Relaxed structures from a DFT study of SiF2I adsorbed on Ni-terminated δ-Ni2Si(100) (axes b < a < c)

They can include metastable forms and reference structures, such as a clean host or a free molecule. Learned potentials proposed many of the starting structures, and made any amorphous part.

A slab (F2INi48Si25), relaxed in rev-vdW-DF2 with the first 32 atoms held:
76
Lattice="10.2355 0 0 -0.551 10.2207 0 0 0 22.5" pbc="T T F"
Ni 0.311 1.679 6
Ni 7.85 4.234 6
Ni 5.154 6.789 6
Ni 2.457 9.344 6
Ni 4.737 0.949 6.646
Ni 2.041 3.504 6.646
Ni 9.58 6.059 6.646
Ni 6.883 8.614 6.646
Si 9.008 0.055 6.872
Si 6.311 2.61 6.872
Si 3.615 5.165 6.872
Si 0.918 7.72 6.872
Si 2.542 1.332 7.232
Si -0.155 3.887 7.232
Si 7.384 6.443 7.232
Si 4.687 8.998 7.232
Ni 8.507 2.226 7.459
Ni 5.81 4.782 7.459
Ni 3.114 7.337 7.459
Ni 0.417 9.892 7.459
Ni 6.777 0.401 8.104
Ni 4.081 2.956 8.104
Ni 1.384 5.511 8.104
Ni 8.923 8.067 8.104
Ni 0.762 2.154 8.508
Ni 8.3 4.709 8.508
Ni 5.604 7.264 8.508
Ni 2.907 9.819 8.508
Ni 9.268 0.329 9.154
Ni 6.571 2.884 9.154
Ni 3.874 5.439 9.154
Ni 1.178 7.994 9.154
Si 9.833 6.323 9.247
Si 4.99 1.227 9.366
Si 2.312 3.763 9.362
Si 7.134 8.898 9.364
Si 8.726 2.474 9.788
Si 6.035 5.023 9.794
Si 3.356 7.57 9.777
Si 0.657 10.147 9.751
Ni 0.085 4.131 9.902
Ni 7.626 6.705 9.889
Ni 4.922 9.249 9.945
Ni 2.776 1.579 9.965
Ni 7.178 0.852 10.539
Ni 4.5 3.404 10.55
Ni 1.85 5.889 10.565
Ni 9.339 8.572 10.584
Ni 0.331 1.675 11.035
Ni 5.227 6.853 11.033
Ni 2.48 9.379 11.029
Ni 7.874 4.291 11.082
Ni 9.559 6.07 11.44
Ni 4.706 0.92 11.601
Ni 1.983 3.48 11.609
Ni 6.92 8.569 11.628
Si 0.94 7.694 11.874
Ni 8.457 2.205 12.218
Si -0.196 3.853 12.196
Ni 5.747 4.777 12.246
Si 7.379 6.416 12.202
Ni 3.137 7.292 12.208
Si 8.385 10.216 12.183
Si 2.508 1.311 12.315
Si 6.223 2.555 12.298
Si 3.484 5.065 12.331
Si 4.697 8.986 12.278
Ni 0.39 9.879 12.345
Ni 6.754 0.372 12.902
Ni 4.029 2.913 12.917
Ni 1.208 5.555 12.946
Ni 9.086 7.956 13.066
Si 0.164 9.366 14.438
I 9.848 6.229 14.849
F 1.478 8.988 15.28
F 9.503 10.138 15.523

A slab (F2INi48Si25), relaxed in rev-vdW-DF2 with the first 32 atoms held:
76
Lattice="10.2355 0 0 -0.551 10.2207 0 0 0 22.5" pbc="T T F"
Ni 0.311 1.679 6
Ni 7.85 4.234 6
Ni 5.154 6.789 6
Ni 2.457 9.344 6
Ni 4.737 0.949 6.646
Ni 2.041 3.504 6.646
Ni 9.58 6.059 6.646
Ni 6.883 8.614 6.646
Si 9.008 0.055 6.872
Si 6.311 2.61 6.872
Si 3.615 5.165 6.872
Si 0.918 7.72 6.872
Si 2.542 1.332 7.232
Si -0.155 3.887 7.232
Si 7.384 6.443 7.232
Si 4.687 8.998 7.232
Ni 8.507 2.226 7.459
Ni 5.81 4.782 7.459
Ni 3.114 7.337 7.459
Ni 0.417 9.892 7.459
Ni 6.777 0.401 8.104
Ni 4.081 2.956 8.104
Ni 1.384 5.511 8.104
Ni 8.923 8.067 8.104
Ni 0.762 2.154 8.508
Ni 8.3 4.709 8.508
Ni 5.604 7.264 8.508
Ni 2.907 9.819 8.508
Ni 9.268 0.329 9.154
Ni 6.571 2.884 9.154
Ni 3.874 5.439 9.154
Ni 1.178 7.994 9.154
Si 4.989 1.23 9.341
Si 7.135 8.878 9.307
Si 2.299 3.779 9.365
Si 9.843 6.323 9.35
Si 8.754 2.488 9.751
Si 6.044 5.024 9.794
Si 3.348 7.585 9.787
Si 0.664 10.141 9.77
Ni 2.778 1.585 9.939
Ni 7.624 6.685 9.93
Ni 4.926 9.26 9.916
Ni 0.082 4.138 9.959
Ni 4.488 3.415 10.536
Ni 1.82 5.943 10.533
Ni 7.202 0.931 10.551
Ni 9.404 8.503 10.552
Ni 0.312 1.672 11.025
Ni 5.192 6.838 11.039
Ni 7.883 4.188 11.072
Ni 2.451 9.384 11.062
Ni 6.858 8.578 11.535
Ni 4.727 0.921 11.577
Ni 1.993 3.457 11.599
Ni 9.518 6.037 11.591
Si 8.406 10.217 11.898
Si 0.852 7.639 12.145
Si 6.258 2.552 12.224
Ni 5.774 4.771 12.214
Ni 3.092 7.305 12.219
Si 4.674 8.98 12.248
Si 2.535 1.309 12.271
Si -0.197 3.859 12.302
Si 3.529 5.082 12.286
Si 7.367 6.442 12.281
Ni 0.404 9.877 12.41
Ni 8.506 2.164 12.456
Ni 6.779 0.333 12.894
Ni 4.06 2.916 12.889
Ni 1.328 5.481 12.879
Ni 8.88 8.093 12.955
Si 8.682 1.578 14.548
I -0.464 9.59 14.898
F 7.437 1.016 15.43
F 9.445 2.52 15.61

A slab (F2INi48Si25), relaxed in rev-vdW-DF2 with the first 32 atoms held:
76
Lattice="10.2355 0 0 -0.551 10.2207 0 0 0 22.5" pbc="T T F"
Ni 0.311 1.679 6
Ni 7.85 4.234 6
Ni 5.154 6.789 6
Ni 2.457 9.344 6
Ni 4.737 0.949 6.646
Ni 2.041 3.504 6.646
Ni 9.58 6.059 6.646
Ni 6.883 8.614 6.646
Si 9.008 0.055 6.872
Si 6.311 2.61 6.872
Si 3.615 5.165 6.872
Si 0.918 7.72 6.872
Si 2.542 1.332 7.232
Si -0.155 3.887 7.232
Si 7.384 6.443 7.232
Si 4.687 8.998 7.232
Ni 8.507 2.226 7.459
Ni 5.81 4.782 7.459
Ni 3.114 7.337 7.459
Ni 0.417 9.892 7.459
Ni 6.777 0.401 8.104
Ni 4.081 2.956 8.104
Ni 1.384 5.511 8.104
Ni 8.923 8.067 8.104
Ni 0.762 2.154 8.508
Ni 8.3 4.709 8.508
Ni 5.604 7.264 8.508
Ni 2.907 9.819 8.508
Ni 9.268 0.329 9.154
Ni 6.571 2.884 9.154
Ni 3.874 5.439 9.154
Ni 1.178 7.994 9.154
Si 9.846 6.325 9.315
Si 7.134 8.894 9.315
Si 4.986 1.228 9.355
Si 2.307 3.768 9.355
Si 8.732 2.478 9.784
Si 6.039 5.023 9.789
Si 3.352 7.575 9.784
Si 0.65 10.138 9.761
Ni 0.085 4.13 9.928
Ni 7.632 6.704 9.886
Ni 4.916 9.25 9.928
Ni 2.772 1.575 9.956
Ni 7.167 0.866 10.53
Ni 4.506 3.405 10.548
Ni 1.827 5.926 10.53
Ni 9.362 8.53 10.603
Ni 0.328 1.671 11.048
Ni 7.895 4.307 11.049
Ni 5.224 6.838 11.049
Ni 2.448 9.361 11.048
Ni 9.56 6.065 11.546
Ni 6.89 8.595 11.546
Ni 4.694 0.907 11.588
Ni 2.001 3.458 11.588
Si 8.941 0.028 12.101
Si 0.895 7.652 12.101
Ni 8.454 2.233 12.206
Ni 5.792 4.762 12.239
Si 7.385 6.444 12.2
Ni 3.123 7.284 12.206
Si 2.502 1.291 12.307
Si 6.212 2.535 12.279
Si -0.176 3.879 12.255
Si 3.545 5.062 12.279
Si 4.681 8.976 12.256
Ni 0.381 9.854 12.369
Ni 6.757 0.359 12.876
Ni 4.029 2.901 12.908
Ni 1.344 5.489 12.876
Ni 8.927 8.071 13.047
Si -0.033 9.415 14.512
F 10.18 0.433 15.357
F 1.235 8.902 15.353
I 8.419 7.539 15.472

A slab (F2INi48Si25), relaxed in rev-vdW-DF2 with the first 32 atoms held:
76
Lattice="10.2355 0 0 -0.551 10.2207 0 0 0 22.5" pbc="T T F"
Ni 0.311 1.679 6
Ni 7.85 4.234 6
Ni 5.154 6.789 6
Ni 2.457 9.344 6
Ni 4.737 0.949 6.646
Ni 2.041 3.504 6.646
Ni 9.58 6.059 6.646
Ni 6.883 8.614 6.646
Si 9.008 0.055 6.872
Si 6.311 2.61 6.872
Si 3.615 5.165 6.872
Si 0.918 7.72 6.872
Si 2.542 1.332 7.232
Si -0.155 3.887 7.232
Si 7.384 6.443 7.232
Si 4.687 8.998 7.232
Ni 8.507 2.226 7.459
Ni 5.81 4.782 7.459
Ni 3.114 7.337 7.459
Ni 0.417 9.892 7.459
Ni 6.777 0.401 8.104
Ni 4.081 2.956 8.104
Ni 1.384 5.511 8.104
Ni 8.923 8.067 8.104
Ni 0.762 2.154 8.508
Ni 8.3 4.709 8.508
Ni 5.604 7.264 8.508
Ni 2.907 9.819 8.508
Ni 9.268 0.329 9.154
Ni 6.571 2.884 9.154
Ni 3.874 5.439 9.154
Ni 1.178 7.994 9.154
Si 4.989 1.214 9.308
Si 2.293 3.785 9.343
Si 7.146 8.878 9.349
Si 9.838 6.334 9.364
Si 8.754 2.475 9.77
Si 6.057 5.043 9.752
Si 3.347 7.579 9.794
Si 0.651 10.141 9.787
Ni 2.78 1.595 9.917
Ni 0.082 4.14 9.94
Ni 4.927 9.24 9.93
Ni 7.621 6.693 9.956
Ni 4.505 3.487 10.55
Ni 1.792 5.969 10.536
Ni 9.359 8.498 10.533
Ni 7.259 0.838 10.551
Ni 7.851 4.226 11.026
Ni 2.495 9.393 11.039
Ni 0.305 1.718 11.062
Ni 5.186 6.742 11.071
Ni 4.712 0.912 11.536
Ni 2.031 3.476 11.579
Ni 9.532 6.011 11.598
Ni 6.821 8.591 11.589
Si 6.261 2.551 11.899
Si 8.39 10.193 12.145
Si 3.562 5.106 12.227
Ni 3.076 7.325 12.214
Ni 0.394 9.859 12.219
Si 2.528 1.314 12.25
Si -0.162 3.863 12.272
Si 7.341 6.413 12.297
Si 0.831 7.636 12.286
Si 4.669 8.996 12.28
Ni 8.494 2.21 12.411
Ni 5.81 4.719 12.455
Ni 4.084 2.887 12.894
Ni 1.362 5.47 12.889
Ni 8.865 8.034 12.878
Ni 6.734 0.424 12.954
Si 6 4.136 14.547
I 7.623 1.916 14.895
F 4.749 3.597 15.434
F 6.781 5.067 15.604

A slab (F2INi48Si25), relaxed in rev-vdW-DF2 with the first 32 atoms held:
76
Lattice="10.2355 0 0 -0.551 10.2207 0 0 0 22.5" pbc="T T F"
Ni 0.311 1.679 6
Ni 7.85 4.234 6
Ni 5.154 6.789 6
Ni 2.457 9.344 6
Ni 4.737 0.949 6.646
Ni 2.041 3.504 6.646
Ni 9.58 6.059 6.646
Ni 6.883 8.614 6.646
Si 9.008 0.055 6.872
Si 6.311 2.61 6.872
Si 3.615 5.165 6.872
Si 0.918 7.72 6.872
Si 2.542 1.332 7.232
Si -0.155 3.887 7.232
Si 7.384 6.443 7.232
Si 4.687 8.998 7.232
Ni 8.507 2.226 7.459
Ni 5.81 4.782 7.459
Ni 3.114 7.337 7.459
Ni 0.417 9.892 7.459
Ni 6.777 0.401 8.104
Ni 4.081 2.956 8.104
Ni 1.384 5.511 8.104
Ni 8.923 8.067 8.104
Ni 0.762 2.154 8.508
Ni 8.3 4.709 8.508
Ni 5.604 7.264 8.508
Ni 2.907 9.819 8.508
Ni 9.268 0.329 9.154
Ni 6.571 2.884 9.154
Ni 3.874 5.439 9.154
Ni 1.178 7.994 9.154
Si 9.845 6.325 9.315
Si 7.134 8.894 9.315
Si 4.986 1.228 9.354
Si 2.307 3.767 9.354
Si 8.732 2.478 9.784
Si 6.039 5.023 9.789
Si 3.353 7.575 9.784
Si 0.65 10.138 9.761
Ni 0.085 4.13 9.928
Ni 7.632 6.704 9.886
Ni 4.916 9.25 9.928
Ni 2.772 1.575 9.956
Ni 7.167 0.866 10.53
Ni 4.506 3.405 10.548
Ni 1.827 5.926 10.53
Ni 9.362 8.53 10.603
Ni 0.328 1.671 11.047
Ni 7.895 4.307 11.049
Ni 5.224 6.838 11.049
Ni 2.449 9.361 11.047
Ni 9.56 6.065 11.546
Ni 6.89 8.595 11.546
Ni 4.694 0.907 11.588
Ni 2.001 3.458 11.588
Si 8.941 0.028 12.1
Si 0.895 7.652 12.1
Ni 8.454 2.233 12.206
Ni 5.792 4.763 12.239
Si 7.385 6.444 12.201
Ni 3.123 7.284 12.206
Si 2.503 1.291 12.307
Si 6.212 2.535 12.278
Si -0.176 3.879 12.255
Si 3.545 5.062 12.278
Si 4.681 8.976 12.255
Ni 0.381 9.854 12.367
Ni 6.757 0.36 12.876
Ni 4.029 2.902 12.908
Ni 1.343 5.489 12.876
Ni 8.928 8.072 13.046
Si -0.03 9.418 14.509
F 10.179 0.434 15.356
F 1.237 8.907 15.354
I 8.422 7.534 15.469

A slab (F2INi48Si25), relaxed in rev-vdW-DF2 with the first 32 atoms held:
76
Lattice="10.2355 0 0 -0.551 10.2207 0 0 0 22.5" pbc="T T F"
Ni 0.311 1.679 6
Ni 7.85 4.234 6
Ni 5.154 6.789 6
Ni 2.457 9.344 6
Ni 4.737 0.949 6.646
Ni 2.041 3.504 6.646
Ni 9.58 6.059 6.646
Ni 6.883 8.614 6.646
Si 9.008 0.055 6.872
Si 6.311 2.61 6.872
Si 3.615 5.165 6.872
Si 0.918 7.72 6.872
Si 2.542 1.332 7.232
Si -0.155 3.887 7.232
Si 7.384 6.443 7.232
Si 4.687 8.998 7.232
Ni 8.507 2.226 7.459
Ni 5.81 4.782 7.459
Ni 3.114 7.337 7.459
Ni 0.417 9.892 7.459
Ni 6.777 0.401 8.104
Ni 4.081 2.956 8.104
Ni 1.384 5.511 8.104
Ni 8.923 8.067 8.104
Ni 0.762 2.154 8.508
Ni 8.3 4.709 8.508
Ni 5.604 7.264 8.508
Ni 2.907 9.819 8.508
Ni 9.268 0.329 9.154
Ni 6.571 2.884 9.154
Ni 3.874 5.439 9.154
Ni 1.178 7.994 9.154
Si 7.133 8.882 9.247
Si 4.982 1.233 9.362
Si 2.305 3.771 9.366
Si 9.849 6.325 9.364
Si 8.727 2.481 9.777
Si 6.039 5.019 9.794
Si 3.349 7.569 9.788
Si 0.659 10.145 9.752
Ni 0.083 4.135 9.945
Ni 7.633 6.698 9.889
Ni 4.918 9.25 9.902
Ni 2.775 1.579 9.965
Ni 1.813 5.936 10.539
Ni 7.129 0.887 10.565
Ni 4.505 3.4 10.55
Ni 9.405 8.509 10.584
Ni 0.345 1.704 11.029
Ni 7.91 4.311 11.033
Ni 2.452 9.363 11.035
Ni 5.209 6.816 11.082
Ni 6.895 8.594 11.44
Ni 4.717 0.889 11.609
Ni 2.014 3.471 11.601
Ni 9.532 6.093 11.628
Si 8.981 0.075 11.874
Ni 8.46 2.248 12.208
Ni 5.809 4.718 12.246
Si 7.358 6.436 12.202
Ni 3.095 7.286 12.218
Si 0.862 7.645 12.183
Si 4.655 8.955 12.196
Si 2.522 1.297 12.315
Si 6.218 2.474 12.331
Si -0.167 3.896 12.278
Si 3.564 5.073 12.298
Ni 0.406 9.864 12.346
Ni 6.831 0.228 12.946
Ni 4.04 2.902 12.917
Ni 1.356 5.486 12.902
Ni 8.804 8.223 13.066
Si -0.095 9.61 14.438
I 7.037 8.89 14.848
F 0.007 0.681 15.279
F 0.725 8.758 15.524
